Relaxed point defects in CsAuSnS3 (P4/mcc)

Each is one defect in a periodic cell, named by the atoms that it adds and removes. Nearby atoms may have rearranged, and its site needn't be the most stable one. Unless it was free, the lattice is the bulk crystal's, which may come from another functional.

One S vacancy (Au16Cs16S47Sn16, charge +2), relaxed in r2SCAN+rVV10:
95
Lattice="8.6436 8.6436 0 -8.6436 8.6436 0 0 0 18.9299" pbc="T T T"
S -1.353 11.859 0.049
S 1.358 14.219 0.006
S -5.647 9.776 0.083
S 2.986 9.63 0.161
S -0.946 3.316 0.359
Sn 0.167 5.043 1.687
Sn 4.291 8.266 1.713
Sn -4.338 8.396 1.659
Sn 0 13.07 1.719
Cs 4.446 12.733 1.885
Cs -4.359 12.723 1.958
S -1.482 6.572 2.579
S -2.82 9.849 2.818
S 5.819 9.689 2.864
S -1.484 14.538 2.898
S 1.422 11.627 2.983
S -5.604 6.955 3.097
S 2.996 6.991 3.469
Au 1.158 5.448 4.11
Au -1.475 5.114 4.414
Cs -8.506 8.638 4.687
Au -4.217 9.953 4.654
Au 4.405 9.982 4.656
Au -1.61 13.116 4.722
Au -3.982 6.924 4.781
Cs 0.027 9.023 4.85
Au 1.479 13.082 4.783
Au 4.699 6.954 5.02
S -1.372 3.387 5.997
S 1.428 6.053 6.449
S -5.663 9.964 6.454
S 3.009 10.026 6.492
S -1.509 11.643 6.508
S -2.606 7.248 6.616
S 1.359 14.529 6.586
S 6.146 7.328 6.772
Cs 4.246 4.356 7.584
Sn -0.057 4.577 7.628
Cs 4.289 12.973 7.562
Sn -4.213 8.613 7.79
Sn 4.456 8.672 7.83
Sn -0.073 13.052 7.807
S 1.189 3.184 9.234
S -1.406 5.577 9.417
S -5.447 7.267 9.432
S 1.279 11.787 9.443
S 3.199 7.334 9.465
S -3.085 9.971 9.494
S 5.557 10.052 9.542
S -1.404 14.159 9.555
Cs -8.586 8.606 10.132
Cs 0.06 8.641 10.23
Sn -0.07 4.299 11.056
Sn -4.293 8.6 11.155
Sn 4.371 8.648 11.192
Sn -0.045 12.925 11.187
Cs -4.341 12.923 11.399
Cs 4.26 12.941 11.4
S -5.855 9.977 12.346
S -1.43 2.826 12.376
S 1.354 5.698 12.389
S 5.826 7.208 12.437
S -2.846 7.192 12.45
S 2.871 10 12.486
S -1.426 11.429 12.464
S 1.356 14.39 12.469
Au -1.503 4.246 14.213
Au 1.475 4.23 14.191
Au -4.394 7.042 14.178
Au 4.3 7.037 14.177
Cs -0.043 8.587 14.207
Cs 8.581 8.662 14.183
Au -4.431 10.073 14.176
Au -1.536 12.942 14.223
Au 1.479 12.894 14.246
Au 4.3 10.056 14.315
S -5.956 7.116 15.901
S 2.747 7.077 15.899
S 1.403 2.788 16.026
S -1.412 5.682 16.039
S -2.986 9.891 15.984
S 1.322 11.433 16.05
S -1.411 14.465 15.976
S 5.699 9.87 16.164
Cs -4.274 12.836 16.944
Cs 4.271 12.867 16.979
Sn -4.511 8.505 17.206
Sn 0.132 4.358 17.294
Sn 4.171 8.404 17.287
Sn -0.006 13.015 17.272
Cs -0.25 8.727 18.173
Cs 8.419 8.634 18.251
S 1.575 5.768 18.771
S -3.255 7.114 18.805
S 5.392 6.969 18.91

One S vacancy (Au16Cs16S47Sn16, charge -2), relaxed in r2SCAN+rVV10:
95
Lattice="8.6436 8.6436 0 -8.6436 8.6436 0 0 0 18.9299" pbc="T T T"
S -5.471 9.915 0.032
S 1.175 14.292 0.031
S -1.351 3.673 0.051
S 5.514 7.225 0.066
S -3.066 7.273 0.082
S 3.073 9.863 0.064
S -1.34 11.702 0.082
Sn -0.004 5.152 1.659
Sn -0.056 13.005 1.734
Sn -4.29 8.598 1.751
Sn 4.315 8.571 1.758
Cs 4.318 12.931 1.814
Cs 4.201 4.249 1.852
S 1.14 3.17 2.81
S -5.779 7.204 3
S -2.9 10.084 3.024
S 5.733 10.062 2.966
S 1.402 11.576 2.989
S -1.514 14.392 3.041
S 2.937 7.138 3.086
S -1.813 5.822 3.35
Cs 0.071 0.189 4.4
Cs -0.001 8.592 4.462
Au 1.402 4.453 4.702
Au -4.276 7.118 4.776
Au 4.46 7.121 4.829
Au -4.404 10.154 4.785
Au 4.277 10.152 4.768
Au -1.527 12.89 4.802
Au 1.514 13.048 4.771
Au -1.648 4.179 4.937
S 1.362 5.811 6.6
S -2.827 7.316 6.593
S 5.923 7.313 6.618
S -5.866 10.041 6.582
S 2.837 10.01 6.582
S -1.334 11.419 6.586
S 1.383 14.483 6.586
S -1.304 2.647 6.659
Cs -4.271 4.336 7.503
Cs 4.33 4.342 7.466
Sn 0.045 4.238 7.83
Sn -4.341 8.676 7.832
Sn 4.374 8.672 7.847
Sn 0.038 12.939 7.833
Cs -0.003 8.58 8.559
Cs 0.026 17.253 8.591
S 1.411 3.059 9.519
S -1.28 5.442 9.53
S -5.518 7.333 9.536
S 3.161 7.349 9.541
S -3.109 10.012 9.496
S 5.582 9.994 9.534
S 1.37 11.714 9.509
S -1.286 14.132 9.535
Sn 0.036 4.203 11.224
Sn -4.295 8.682 11.208
Sn 4.387 8.672 11.233
Sn 0.034 12.896 11.217
Cs -4.281 12.976 11.336
Cs -4.269 4.339 11.359
S -1.418 2.719 12.406
S -2.839 7.232 12.417
S -1.413 11.428 12.427
S 1.47 5.628 12.495
S 5.832 7.213 12.459
S -5.708 10.108 12.505
S 2.946 10.097 12.506
S 1.452 14.327 12.5
Cs 0.055 8.554 13.953
Au -1.584 4.303 14.116
Cs -8.572 8.58 14.12
Au -4.293 7.097 14.226
Au 4.334 7.109 14.224
Au -1.553 12.893 14.218
Au 1.441 4.095 14.255
Au -4.195 10.131 14.262
Au 4.426 10.148 14.29
Au 1.508 12.862 14.293
S -1.49 5.889 15.784
S 1.132 2.662 16.044
S -5.768 7.206 16.018
S 2.846 7.227 15.997
S -1.495 14.369 16.003
S 5.869 9.936 16.094
S -2.738 9.961 16.062
S 1.352 11.435 16.109
Cs 4.145 4.178 16.905
Cs -4.203 4.276 16.988
Sn 0.256 4.729 17.308
Sn -4.267 8.565 17.288
Sn 4.329 8.572 17.306
Sn -0.07 12.955 17.309
Cs 0.023 8.482 17.996
Cs -0.165 0.519 18.483

One S vacancy (Au16Cs16S47Sn16, charge +1, atomic moments summing to 0.7 μB), relaxed in r2SCAN+rVV10:
95
Lattice="8.6436 8.6436 0 -8.6436 8.6436 0 0 0 18.9299" pbc="T T T"
S 5.453 7.043 0.011
S 1.344 14.23 0.019
S 3.062 9.711 0.121
S -5.61 9.779 0.109
S -1.358 11.863 0.051
S -1.014 3.257 0.296
Sn -4.277 8.4 1.688
Sn 4.344 8.367 1.739
Sn -0.007 13.069 1.729
Sn 0.199 4.82 1.794
Cs 4.43 12.776 1.88
Cs -4.379 12.755 1.992
S -1.501 6.365 2.624
S -2.789 9.886 2.837
S 5.873 9.816 2.876
S -1.481 14.515 2.944
S 1.415 11.605 2.971
S -5.622 6.997 3.086
S 2.943 7.044 3.26
Au 1.186 5.126 4.201
Au -1.565 4.936 4.475
Cs -8.528 8.671 4.689
Au -4.217 10.009 4.653
Au 4.439 10.068 4.669
Au -1.605 13.049 4.732
Au -4.04 6.946 4.798
Cs 0.053 8.885 4.781
Au 1.485 13.056 4.773
Au 4.568 7.021 4.908
S -1.43 3.254 6.11
S 1.425 5.946 6.439
S -5.676 10.002 6.444
S 2.98 10.056 6.464
S -1.487 11.57 6.51
S -2.639 7.269 6.611
S 1.349 14.51 6.569
S 6.03 7.292 6.673
Cs 4.269 4.363 7.544
Sn -0.065 4.501 7.637
Cs 4.28 12.998 7.556
Sn -4.224 8.642 7.776
Sn 4.417 8.675 7.784
Sn -0.07 13.018 7.785
S 1.211 3.164 9.276
S -1.393 5.571 9.41
S -5.462 7.299 9.427
S 3.171 7.347 9.444
S 1.283 11.78 9.444
S -3.095 9.999 9.485
S 5.544 10.044 9.494
S -1.4 14.152 9.52
Cs -8.608 8.611 10.124
Cs 0.035 8.641 10.235
Sn -0.063 4.311 11.061
Sn -4.296 8.624 11.149
Sn 4.361 8.657 11.163
Sn -0.047 12.936 11.174
Cs 4.296 4.305 11.371
Cs 4.269 12.959 11.387
S -1.433 2.842 12.373
S 1.354 5.73 12.378
S -2.845 7.215 12.44
S 5.835 7.23 12.398
S -5.833 10.006 12.365
S 2.87 10.013 12.463
S -1.432 11.447 12.455
S 1.352 14.407 12.451
Au -1.507 4.266 14.21
Au 1.474 4.269 14.187
Au -4.38 7.06 14.179
Au 4.336 7.051 14.16
Cs 8.595 8.682 14.188
Au -4.402 10.097 14.192
Au 1.477 12.921 14.236
Au -1.551 12.956 14.217
Cs -0.025 8.592 14.254
Au 4.308 10.072 14.286
S -5.929 7.13 15.913
S 2.81 7.092 15.906
S 1.391 2.832 16.021
S -1.412 5.708 16.031
S -2.967 9.915 16.008
S 1.327 11.468 16.046
S -1.427 14.47 15.974
S 5.73 9.892 16.117
Cs -4.295 12.853 17.018
Cs 4.292 12.863 17.007
Sn -4.485 8.516 17.226
Sn 0.106 4.373 17.327
Sn 4.231 8.428 17.293
Sn -0.018 13.029 17.278
Cs 8.468 8.662 18.231
Cs -0.192 8.703 18.335
S 1.532 5.708 18.846
S -3.226 7.123 18.813

One S vacancy (Au16Cs16S47Sn16, charge -1, atomic moments summing to 0.7 μB), loosely relaxed in r2SCAN+rVV10:
95
Lattice="8.6436 8.6436 0 -8.6436 8.6436 0 0 0 18.9299" pbc="T T T"
S -5.426 9.91 0.045
S 1.237 14.243 0.047
S -1.457 3.364 0.052
S -3.036 7.249 0.076
S 5.525 7.24 0.073
S 3.097 9.894 0.051
S -1.352 11.733 0.061
Sn -0.075 4.852 1.579
Sn -0.054 12.994 1.738
Sn -4.243 8.585 1.755
Sn 4.321 8.595 1.753
Cs 4.272 12.921 1.831
Cs 4.25 4.256 1.889
S 1.207 3.119 2.821
S -5.737 7.199 3.007
S 2.89 7.152 3.019
S -2.858 10.073 3.026
S 5.717 10.072 3.004
S 1.384 11.545 2.988
S -1.494 14.402 3.041
S -1.731 5.85 3.181
Cs 0.065 0.143 4.405
Cs 0.014 8.606 4.512
Au 1.422 4.459 4.686
Au -1.599 4.262 4.84
Au -4.245 7.11 4.786
Au 4.39 7.107 4.789
Au -4.367 10.145 4.782
Au 4.242 10.139 4.786
Au -1.524 12.898 4.803
Au 1.512 13.025 4.764
S -1.322 2.745 6.586
S 1.376 5.817 6.578
S -2.801 7.293 6.6
S 5.868 7.291 6.568
S -5.842 10.021 6.568
S 2.806 9.997 6.601
S -1.337 11.424 6.586
S 1.39 14.474 6.569
Cs -4.279 4.318 7.499
Cs -4.313 12.967 7.477
Sn 0.034 4.278 7.831
Sn 4.348 8.64 7.841
Sn -4.325 8.66 7.833
Sn 0.038 12.945 7.831
Cs 0.016 17.264 8.533
Cs 0.008 8.603 8.577
S 1.37 3.073 9.523
S -1.286 5.481 9.531
S -5.524 7.333 9.531
S 3.147 7.306 9.533
S -3.104 9.993 9.507
S 5.565 9.958 9.532
S 1.366 11.73 9.517
S -1.291 14.148 9.523
Sn 0.033 4.26 11.23
Sn 4.359 8.634 11.228
Sn -4.301 8.666 11.212
Sn 0.031 12.928 11.215
Cs -4.286 12.962 11.33
Cs -4.284 4.321 11.354
S -2.858 7.211 12.438
S -1.42 2.84 12.49
S 1.485 5.68 12.493
S 5.786 7.194 12.5
S -5.707 10.103 12.507
S 2.916 10.077 12.477
S -1.414 11.478 12.455
S 1.455 14.361 12.495
Cs 0.04 8.579 13.959
Cs -8.574 8.655 14.082
Au -1.548 4.397 14.217
Au -4.32 7.101 14.238
Au -1.533 12.967 14.229
Au 1.468 4.23 14.313
Au 4.273 7.078 14.255
Au -4.194 10.136 14.262
Au 4.388 10.114 14.265
Au 1.508 12.882 14.276
S -1.5 5.933 15.937
S -5.777 7.236 16.043
S -2.722 9.963 16.048
S -1.431 14.447 16.014
S 1.199 2.839 16.136
S 2.81 7.203 16.056
S 5.846 9.932 16.055
S 1.334 11.438 16.081
Cs -4.386 12.851 16.945
Cs 4.365 12.897 16.966
Sn -4.228 8.564 17.293
Sn 4.333 8.571 17.307
Sn -0.048 12.974 17.303
Sn 0.071 4.657 17.436
Cs 0.034 8.564 18.02
Cs -0.045 0.27 18.266

One Cs vacancy (Au16Cs15S48Sn16, charge -1), relaxed in r2SCAN+rVV10:
95
Lattice="8.6436 8.6436 0 -8.6436 8.6436 0 0 0 18.9299" pbc="T T T"
S -1.244 3.032 0.053
S 5.608 7.395 0.052
S -5.598 9.882 0.052
S 1.247 14.238 0.055
Cs 0.007 8.636 0.613
Sn 0.057 4.365 1.664
Cs -8.637 8.636 1.724
Sn -4.264 8.58 1.662
Sn 4.279 8.695 1.666
Sn -0.06 12.907 1.665
Cs -4.322 12.956 1.877
Cs 4.319 12.959 1.88
S -1.373 5.917 2.815
S 2.728 7.264 2.816
S -2.713 10.009 2.815
S 1.369 11.356 2.818
S 1.429 2.989 3.06
S -5.642 7.212 3.061
S 5.658 10.068 3.058
S -1.432 14.286 3.057
Au -1.517 4.501 4.647
Au 4.146 7.122 4.645
Au -4.131 10.156 4.645
Au 1.517 12.78 4.643
Cs 0.005 8.635 4.732
Au 1.517 4.501 4.809
Au -4.13 7.128 4.811
Au 4.147 10.156 4.808
Au -1.516 12.776 4.807
S -1.431 2.987 6.394
S 5.661 7.211 6.392
S -5.645 10.077 6.392
S 1.436 14.294 6.39
S 1.373 5.917 6.641
S -2.717 7.274 6.644
S 2.73 10.012 6.639
S -1.365 11.361 6.639
Cs -4.319 4.322 7.578
Cs -4.317 12.966 7.579
Cs -8.635 8.642 7.729
Sn -0.058 4.364 7.789
Sn 4.283 8.583 7.788
Sn -4.27 8.705 7.79
Sn 0.065 12.915 7.785
Cs 0.005 8.639 8.86
S 1.243 3.032 9.401
S -5.602 7.403 9.401
S 5.613 9.887 9.399
S -1.238 14.248 9.398
S -1.37 5.494 9.534
S 3.151 7.273 9.533
S -3.138 10.015 9.535
S 1.376 11.786 9.531
Sn -0.017 4.221 11.164
Sn 4.424 8.626 11.163
Sn -4.41 8.662 11.165
Sn 0.019 13.056 11.161
Cs -4.32 4.321 11.389
Cs 4.322 4.322 11.391
S -1.444 2.77 12.414
S 1.375 5.725 12.401
S 5.871 7.196 12.415
S -2.908 7.266 12.4
S 2.92 10.017 12.4
S -5.863 10.086 12.415
S -1.376 11.557 12.402
S 1.446 14.506 12.413
Au -1.528 4.251 14.195
Au 1.53 4.257 14.188
Au -4.377 7.113 14.187
Au 4.388 7.112 14.196
Cs -8.64 8.639 14.199
Cs 0.004 8.641 14.192
Au -4.383 10.173 14.197
Au 4.387 10.17 14.189
Au -1.525 13.024 14.189
Au 1.531 13.027 14.196
S 1.447 2.777 15.971
S -1.379 5.724 15.979
S -5.855 7.198 15.971
S 2.916 7.26 15.98
S -2.907 10.024 15.978
S 5.865 10.085 15.972
S 1.385 11.551 15.977
S -1.439 14.5 15.975
Cs -4.32 12.963 17
Cs 4.323 12.962 17.004
Sn 0.015 4.224 17.219
Sn -4.403 8.626 17.218
Sn 4.416 8.654 17.22
Sn -0.011 13.046 17.221
S -3.132 7.27 18.848
S -1.366 11.773 18.849
S 1.368 5.497 18.85
S 3.144 10.004 18.852

One Au vacancy (Au15Cs16S48Sn16, charge -1), relaxed in r2SCAN+rVV10:
95
Lattice="8.6436 8.6436 0 -8.6436 8.6436 0 0 0 18.9299" pbc="T T T"
S 5.502 7.282 0.005
Cs 0.016 8.511 0.582
Cs -0.014 17.258 0.746
Sn -4.401 8.652 1.648
Sn 0.084 4.088 1.696
Sn 4.328 8.648 1.679
Sn -0.011 12.941 1.668
Cs -4.251 4.35 1.965
Cs 4.208 4.285 2.017
S 1.352 2.518 2.837
S -1.204 5.72 2.9
S -5.841 7.235 2.948
S 2.823 7.282 2.943
S -2.88 10.009 2.916
S 1.405 11.481 2.939
S -1.418 14.419 2.933
S 5.795 10.036 2.972
Au -1.297 4.319 4.733
Au -4.34 7.125 4.718
Au 4.295 7.161 4.738
Cs -0.037 8.632 4.669
Au -4.338 10.12 4.722
Au 4.295 10.155 4.742
Au -1.519 12.958 4.731
Au 1.509 12.957 4.729
Cs 8.606 8.649 4.805
S -2.842 7.242 6.491
S 5.755 7.272 6.542
S -5.812 9.999 6.516
S 2.795 10.048 6.514
S -1.415 11.499 6.531
S 1.411 14.434 6.518
S -1.199 2.919 6.565
S 1.359 6.122 6.623
Cs 4.213 4.352 7.449
Cs -4.248 4.285 7.497
Sn 0.09 4.553 7.765
Sn -4.31 8.632 7.781
Sn 4.234 8.626 7.812
Sn -0.006 12.979 7.792
Cs -0.012 8.669 8.718
Cs 0.016 0.132 8.94
S 1.375 3.279 9.477
S -1.381 5.564 9.503
S -5.49 7.29 9.472
S 3.074 7.316 9.532
S -3.139 9.998 9.458
S 5.452 9.992 9.462
S 1.334 11.796 9.481
S -1.34 14.19 9.464
Sn -0.007 4.4 11.171
Sn -4.29 8.636 11.169
Sn 4.301 8.656 11.196
Sn -0.019 12.982 11.173
Cs -4.322 4.326 11.376
Cs 4.305 4.343 11.36
S -1.379 2.858 12.389
S -2.804 7.232 12.406
S 5.823 7.259 12.404
S -5.778 10.039 12.405
S -1.431 11.497 12.406
S 1.395 14.452 12.417
S 1.409 5.845 12.458
S 2.849 10.078 12.458
Au -1.518 4.313 14.194
Au 1.529 4.318 14.199
Au -4.294 7.1 14.175
Au 4.357 7.125 14.197
Cs 0.003 8.646 14.2
Au -4.299 10.157 14.19
Au 4.351 10.183 14.219
Au -1.553 12.965 14.197
Au 1.507 12.966 14.194
Cs 0.003 17.28 14.199
S 1.406 2.792 15.939
S -5.795 7.205 15.938
S -1.386 5.772 15.995
S 2.873 7.237 15.978
S -2.828 10.028 15.978
S 5.84 10.048 15.989
S 1.396 11.478 15.969
S -1.432 14.43 15.99
Cs -4.34 12.938 17.037
Cs 4.32 12.954 17.018
Sn -0.011 4.24 17.222
Sn -4.341 8.628 17.195
Sn 4.352 8.642 17.222
Sn -0.019 12.943 17.218
S -1.387 3.076 18.889
S 1.368 5.365 18.915
S -3.184 7.29 18.923
S -5.568 9.963 18.863
S 3.148 9.986 18.916
S -1.342 11.73 18.922
S 1.331 14.128 18.913

One Sn vacancy (Au16Cs16S48Sn15, charge -4), loosely relaxed in r2SCAN+rVV10:
95
Lattice="8.6436 8.6436 0 -8.6436 8.6436 0 0 0 18.9299" pbc="T T T"
S -1.263 11.673 0.009
S 1.248 14.27 0.01
S -3.191 7.3 0.08
S -5.471 9.993 0.083
Cs 0.016 0.398 0.917
Cs -0.031 8.261 0.904
Sn 4.317 8.643 1.61
Cs -4.121 4.279 1.743
Sn -0.008 12.972 1.68
Cs 4.103 4.356 1.76
Sn -4.326 8.649 1.876
S 2.867 7.279 2.948
S 1.466 11.553 2.938
S -1.48 14.384 2.948
S 5.759 10.009 2.957
S -5.803 7.215 3.144
S -2.844 10.085 3.129
S 1.481 2.736 3.31
S -1.472 5.9 3.311
Au -3.549 6.795 3.952
Au -5.098 10.468 4.004
Au 4.342 7.131 4.728
Au 4.28 10.146 4.734
Au -1.526 12.901 4.729
Au 1.524 13.031 4.724
Cs 0.004 8.673 4.751
Cs -0.014 17.265 4.761
Au -1.479 4.243 4.886
Au 1.486 4.396 4.882
S 5.801 7.21 6.534
S -5.884 9.877 6.55
S 2.825 10.06 6.543
S -1.368 11.456 6.543
S 1.375 14.475 6.538
S -2.729 7.378 6.562
S -1.339 2.718 6.666
S 1.346 5.93 6.655
Cs -4.243 4.425 7.401
Cs -4.404 12.842 7.399
Sn -4.306 8.629 7.738
Sn 0.001 4.33 7.824
Sn 4.318 8.635 7.762
Sn 0.005 12.967 7.784
Cs -0.088 8.61 8.759
Cs -8.535 8.681 8.777
S 3.134 7.28 9.439
S 5.51 9.991 9.43
S 1.372 3.175 9.534
S -1.364 5.48 9.541
S -5.445 7.239 9.508
S -3.18 10.027 9.509
S 1.345 11.776 9.467
S -1.336 14.156 9.467
Sn 4.325 8.639 11.12
Sn 0.005 4.323 11.243
Sn -4.315 8.635 11.175
Sn 0.004 12.965 11.172
Cs -4.309 4.312 11.394
Cs 4.32 4.322 11.393
S 5.93 7.283 12.258
S 2.724 9.998 12.262
S -1.41 2.811 12.435
S 1.424 5.819 12.45
S -2.837 7.242 12.449
S -5.803 10.032 12.433
S -1.384 11.461 12.406
S 1.396 14.465 12.407
Au 4.481 7.134 14.062
Au 4.177 10.15 14.063
Au -1.505 4.308 14.227
Au 1.508 4.319 14.238
Au -4.317 7.132 14.236
Au -4.334 10.152 14.229
Au -1.529 12.925 14.196
Au 1.528 13.005 14.201
Cs 0.006 0.036 14.3
Cs -0.002 8.604 14.307
S 2.972 7.198 15.806
S 5.686 10.093 15.809
S 1.313 2.826 15.992
S -1.321 5.806 15.978
S -5.801 7.268 16.017
S -2.859 10.021 16.017
S 1.424 11.534 15.985
S -1.437 14.402 15.976
Cs 4.229 4.291 16.961
Cs -4.236 4.355 16.952
Sn 4.327 8.646 17.144
Sn -4.332 8.647 17.329
Sn -0.006 12.972 17.262
Sn -0.004 4.323 17.491
S -1.559 3.07 18.726
S 1.547 5.588 18.718
S 5.589 7.377 18.859
S 3.055 9.911 18.853

One Sn vacancy (Au16Cs16S48Sn15, charge -3, atomic moments summing to 0.7 μB), loosely relaxed in r2SCAN+rVV10:
95
Lattice="8.6436 8.6436 0 -8.6436 8.6436 0 0 0 18.9299" pbc="T T T"
S -1.24 11.65 0.006
Cs -0.004 0.381 0.895
Cs -0.001 8.188 0.882
Sn -4.337 8.651 1.608
Sn 4.321 8.652 1.605
Sn 0.009 12.965 1.662
Cs -4.113 4.338 1.817
Cs 4.126 4.334 1.787
S 2.884 7.276 2.95
S 1.488 11.578 2.949
S -1.469 14.374 2.929
S -5.679 7.25 2.999
S 5.759 10.024 2.953
S -2.972 10.077 2.963
S -1.808 6.12 3.394
S 1.902 2.537 3.474
Au -3.782 7.253 4.528
Au -4.735 10.014 4.593
Au 4.365 7.134 4.725
Cs 0.015 8.748 4.704
Au 4.273 10.148 4.725
Au -1.527 12.909 4.725
Au 1.52 13.049 4.738
Cs -0.015 17.22 4.72
Au -1.522 4.38 4.838
Au 1.58 4.294 4.884
S -1.299 2.761 6.533
S 5.819 7.223 6.534
S 2.815 10.059 6.53
S -1.393 11.466 6.54
S 1.309 5.925 6.561
S -2.682 7.426 6.64
S -5.917 9.842 6.64
S 1.375 14.49 6.555
Cs 4.239 4.247 7.434
Cs -4.24 4.397 7.387
Sn 4.314 8.641 7.747
Sn -0.004 4.339 7.779
Sn -0.008 12.971 7.787
Sn -4.299 8.631 7.877
Cs -0.024 8.63 8.833
Cs -8.619 8.664 8.83
S 3.147 7.273 9.423
S 5.484 10.021 9.411
S 1.356 3.176 9.49
S -1.381 5.48 9.491
S 1.348 11.795 9.461
S -1.363 14.137 9.471
S -5.459 7.242 9.558
S -3.174 10.039 9.566
Sn 4.314 8.653 11.107
Sn -0.018 4.321 11.206
Sn -4.318 8.636 11.248
Sn -0.007 12.959 11.177
Cs 4.303 4.332 11.421
Cs 4.322 12.953 11.394
S 5.916 7.299 12.248
S 2.707 10.002 12.248
S -1.429 2.821 12.413
S 1.398 5.811 12.42
S -2.782 7.237 12.427
S -5.861 10.028 12.424
S -1.388 11.449 12.41
S 1.378 14.466 12.407
Au 4.471 7.148 14.057
Au 4.155 10.157 14.055
Au -1.516 4.306 14.216
Au 1.487 4.311 14.209
Au -4.285 7.086 14.186
Au -4.361 10.177 14.186
Au -1.527 12.915 14.201
Au 1.529 12.994 14.193
Cs 0.027 8.587 14.307
Cs 8.597 8.675 14.293
S 2.967 7.201 15.807
S 5.667 10.102 15.798
S -5.814 7.217 15.922
S -2.845 10.045 15.933
S 1.307 2.812 15.962
S -1.321 5.787 15.982
S 1.438 11.518 15.973
S -1.431 14.388 15.984
Cs 4.227 4.298 16.945
Cs -4.242 4.337 16.985
Sn 4.319 8.654 17.142
Sn -4.339 8.636 17.158
Sn 0.007 12.952 17.248
Sn -0.009 4.288 17.482
S -1.562 3.078 18.766
S 1.555 5.497 18.752
S -5.528 9.976 18.845
S -3.149 7.314 18.855
S 5.58 7.379 18.854
S 3.048 9.915 18.859
S 1.26 14.264 18.925

One interstitial S atom (Au16Cs16S49Sn16, charge -2), loosely relaxed in r2SCAN+rVV10:
97
Lattice="8.6436 8.6436 0 -8.6436 8.6436 0 0 0 18.9299" pbc="T T T"
S 5.514 7.314 0.054
S -5.474 9.993 0.062
S 1.327 14.218 0.183
Cs -0.052 8.71 0.709
Sn -0.009 4.523 1.577
Sn -4.272 8.607 1.724
Sn 4.22 8.662 1.653
Sn -0.066 12.906 1.738
Cs 4.275 4.285 1.859
Cs 4.291 12.986 1.987
S -1.442 6.018 2.774
S 2.666 7.238 2.788
S 1.309 3.049 2.871
S -2.711 9.994 2.899
S 1.359 11.346 2.873
S 5.631 10.043 2.985
S -5.714 7.275 3.073
S -1.517 14.236 3.08
Au -4.41 10.258 4.521
Au -1.554 4.55 4.59
Au 1.464 4.57 4.642
Au 4.081 7.006 4.617
Cs 8.435 8.518 4.601
Cs 0.002 8.602 4.744
Au 1.444 12.739 4.736
Au -4.121 7.113 4.775
Au 4.177 10.072 4.787
Au -1.588 12.704 4.824
S -6.37 10.551 5.711
S -1.455 2.957 6.29
S 5.593 6.973 6.372
S -2.53 6.955 6.45
S 1.318 14.233 6.5
S 1.408 5.892 6.56
S 2.782 9.92 6.631
S -1.442 11.27 6.643
S -6.509 8.945 6.994
Sn -3.921 8.884 7.526
Cs 4.289 12.952 7.53
Cs -4.427 12.675 7.587
Sn -0.098 4.365 7.661
Sn 4.326 8.458 7.751
Sn -0.042 12.804 7.843
Cs 0.053 8.545 8.68
S 1.239 3.127 9.341
S 5.69 9.793 9.31
S -1.404 5.507 9.43
S -4.951 7.244 9.396
S -1.422 14.097 9.429
S 3.177 7.225 9.545
S 1.24 11.695 9.646
Cs -8.216 8.456 9.923
S -2.656 10.131 9.898
Sn -0.041 4.306 11.069
Sn -3.992 8.606 11.116
Sn 4.493 8.601 11.104
Sn -0.161 12.969 11.221
Cs -4.369 4.38 11.354
Cs -4.387 12.879 11.375
S -1.419 2.764 12.292
S 5.971 7.172 12.339
S -5.737 9.855 12.299
S 1.317 14.517 12.326
S 1.356 5.741 12.391
S 3.07 10.013 12.414
S -2.8 7.131 12.645
S -1.531 11.726 12.742
Cs 0.072 0.074 14.079
Au -1.555 4.23 14.09
Au 4.503 7.084 14.133
Cs 0.046 8.731 14.118
Au -4.354 10.099 14.143
Au 1.485 4.252 14.161
Au 4.536 10.14 14.199
Au 1.501 13.134 14.176
Au -4.41 7.085 14.309
Au -1.526 13.318 14.407
S -1.442 5.775 15.821
S 2.961 7.238 15.86
S -2.892 10.051 15.95
S 1.389 2.821 15.99
S 5.931 10.023 16.048
S 1.418 11.668 15.967
S -5.922 7.278 16.077
S -1.311 14.756 16.215
Cs -4.293 4.339 17.015
Cs -4.296 12.969 16.952
Sn -0.033 4.375 17.142
Sn 4.381 8.608 17.208
Sn -4.343 8.661 17.242
Sn 0.064 13.117 17.298
Cs 0.022 0.107 18.239
S 1.332 5.641 18.74
S 3.11 9.98 18.812
S -1.365 3.246 18.887
S -3.141 7.279 18.878
S -1.345 11.828 18.852
